Relaxed structures: Li4SrSb2

Shear strain was applied to Li4SrSb2 between [1-100] and [0001]. The strain is the decrease of the right angle between them, in hundredths of a radian. Indices refer to the conventional cell of the ordered crystal (R-3m). Only the atoms relaxed in the strained cells.

Li4SrSb2 (R-3m), relaxed in B1WC (VASP):
{"group": "R-3m", "cell": {"a": 4.673, "c": 25.069}, "sites": [["Li", "6c", 0, 0, 0.1363], ["Li", "6c", 0, 0, 0.4292], ["Sb", "6c", 0, 0, 0.2484], ["Sr", "3a", 0, 0, 0]]}

Li4SrSb2 (R-3m), relaxed in rev-vdW-DF2 (CP2K):
{"group": "R-3m", "cell": {"a": 4.73, "c": 25.365}, "sites": [["Li", "6c", 0, 0, 0.1372], ["Li", "6c", 0, 0, 0.4302], ["Sb", "6c", 0, 0, 0.2486], ["Sr", "3a", 0, 0, 0]]}

Li4SrSb2 (R-3m), +1.5% shear strain between [1-100] and [0001], relaxed in HSE06 (our DFT code):
{"group": "C2/m", "cell": {"a": 8.135, "b": 4.697, "c": 8.822, "beta": 107.04}, "sites": [["Li", "4i", 0.072, 0.5, 0.7118], ["Li", "4i", 0.1356, 0, 0.409], ["Sb", "4i", 0.2487, 0, 0.743], ["Sr", "2a", 0, 0, 0]]}

Li4SrSb2 (R-3m), +1.5% shear strain between [1-100] and [0001], relaxed in PBEsol (our DFT code):
{"group": "C2/m", "cell": {"a": 8.089, "b": 4.67, "c": 8.716, "beta": 107.16}, "sites": [["Li", "4i", 0.0718, 0.5, 0.7105], ["Li", "4i", 0.1355, 0, 0.4092], ["Sb", "4i", 0.2497, 0, 0.7456], ["Sr", "2a", 0, 0, 0]]}

Li4SrSb2 (R-3m), +1.5% shear strain between [1-100] and [0001], relaxed in r2SCAN (our DFT code):
{"group": "C2/m", "cell": {"a": 8.166, "b": 4.714, "c": 8.85, "beta": 107.05}, "sites": [["Li", "4i", 0.0729, 0.5, 0.7147], ["Li", "4i", 0.1359, 0, 0.4093], ["Sb", "4i", 0.2489, 0, 0.7437], ["Sr", "2a", 0, 0, 0]]}

Li4SrSb2 (R-3m), +1.5% shear strain between [1-100] and [0001], relaxed in B1WC (VASP):
{"group": "C2/m", "cell": {"a": 8.096, "b": 4.674, "c": 8.743, "beta": 107.12}, "sites": [["Li", "4i", 0.0723, 0.5, 0.7124], ["Li", "4i", 0.1355, 0, 0.4089], ["Sb", "4i", 0.2495, 0, 0.7451], ["Sr", "2a", 0, 0, 0]]}

Li4SrSb2 (R-3m), +3% shear strain between [1-100] and [0001], relaxed in HSE06 (our DFT code):
{"group": "C2/m", "cell": {"a": 8.136, "b": 4.697, "c": 8.784, "beta": 106.26}, "sites": [["Li", "4i", 0.0734, 0.5, 0.7116], ["Li", "4i", 0.1349, 0, 0.4091], ["Sb", "4i", 0.2499, 0, 0.7429], ["Sr", "2a", 0, 0, 0]]}

Li4SrSb2 (R-3m), +3% shear strain between [1-100] and [0001], relaxed in PBEsol (our DFT code):
{"group": "C2/m", "cell": {"a": 8.09, "b": 4.67, "c": 8.678, "beta": 106.38}, "sites": [["Li", "4i", 0.0734, 0.5, 0.7104], ["Li", "4i", 0.1346, 0, 0.4092], ["Sb", "4i", 0.249, 0.5, 0.2545], ["Sr", "2a", 0, 0, 0]]}

Li4SrSb2 (R-3m), +3% shear strain between [1-100] and [0001], relaxed in r2SCAN (our DFT code):
{"group": "C2/m", "cell": {"a": 8.166, "b": 4.714, "c": 8.812, "beta": 106.27}, "sites": [["Li", "4i", 0.0742, 0.5, 0.7145], ["Li", "4i", 0.1353, 0, 0.4093], ["Sb", "4i", 0.25, 0.5, 0.2564], ["Sr", "2a", 0, 0, 0]]}

Li4SrSb2 (R-3m), +3% shear strain between [1-100] and [0001], relaxed in B1WC (VASP):
{"group": "C2/m", "cell": {"a": 8.097, "b": 4.674, "c": 8.705, "beta": 106.33}, "sites": [["Li", "4i", 0.0738, 0.5, 0.7122], ["Li", "4i", 0.1346, 0, 0.4089], ["Sb", "4i", 0.2492, 0.5, 0.255], ["Sr", "2a", 0, 0, 0]]}

Li4SrSb2 (R-3m), +4.5% shear strain between [1-100] and [0001], relaxed in HSE06 (our DFT code):
{"group": "C2/m", "cell": {"a": 8.137, "b": 4.697, "c": 8.746, "beta": 105.47}, "sites": [["Li", "4i", 0.0749, 0.5, 0.7113], ["Li", "4i", 0.1342, 0, 0.4091], ["Sb", "4i", 0.2489, 0.5, 0.2572], ["Sr", "2a", 0, 0, 0]]}

Li4SrSb2 (R-3m), +4.5% shear strain between [1-100] and [0001], relaxed in PBEsol (our DFT code):
{"group": "C2/m", "cell": {"a": 8.091, "b": 4.67, "c": 8.64, "beta": 105.59}, "sites": [["Li", "4i", 0.075, 0.5, 0.71], ["Li", "4i", 0.1337, 0, 0.4092], ["Sb", "4i", 0.2477, 0.5, 0.2547], ["Sr", "2a", 0, 0, 0]]}

Li4SrSb2 (R-3m), +4.5% shear strain between [1-100] and [0001], relaxed in r2SCAN (our DFT code):
{"group": "C2/m", "cell": {"a": 8.168, "b": 4.714, "c": 8.774, "beta": 105.48}, "sites": [["Li", "4i", 0.0756, 0.5, 0.7143], ["Li", "4i", 0.1348, 0, 0.4094], ["Sb", "4i", 0.2487, 0.5, 0.2565], ["Sr", "2a", 0, 0, 0]]}

Li4SrSb2 (R-3m), +4.5% shear strain between [1-100] and [0001], relaxed in LDA (VASP):
{"group": "C2/m", "cell": {"a": 7.993, "b": 4.614, "c": 8.531, "beta": 105.6}, "sites": [["Li", "4i", 0.0751, 0.5, 0.7092], ["Li", "4i", 0.1331, 0, 0.4086], ["Sb", "4i", 0.2475, 0.5, 0.2552], ["Sr", "2a", 0, 0, 0]]}

Li4SrSb2 (R-3m), +4.5% shear strain between [1-100] and [0001], relaxed in B1WC (VASP):
{"group": "C2/m", "cell": {"a": 8.098, "b": 4.674, "c": 8.668, "beta": 105.55}, "sites": [["Li", "4i", 0.0754, 0.5, 0.7119], ["Li", "4i", 0.1338, 0, 0.409], ["Sb", "4i", 0.2479, 0.5, 0.2551], ["Sr", "2a", 0, 0, 0]]}

Li4SrSb2 (R-3m), +4.5% shear strain between [1-100] and [0001], relaxed in rev-vdW-DF2 (CP2K):
{"group": "C2/m", "cell": {"a": 8.195, "b": 4.73, "c": 8.771, "beta": 105.55}, "sites": [["Li", "4i", 0.074, 0.5, 0.7089], ["Li", "4i", 0.1353, 0, 0.4117], ["Sb", "4i", 0.2479, 0.5, 0.2544], ["Sr", "2a", 0, 0, 0]]}
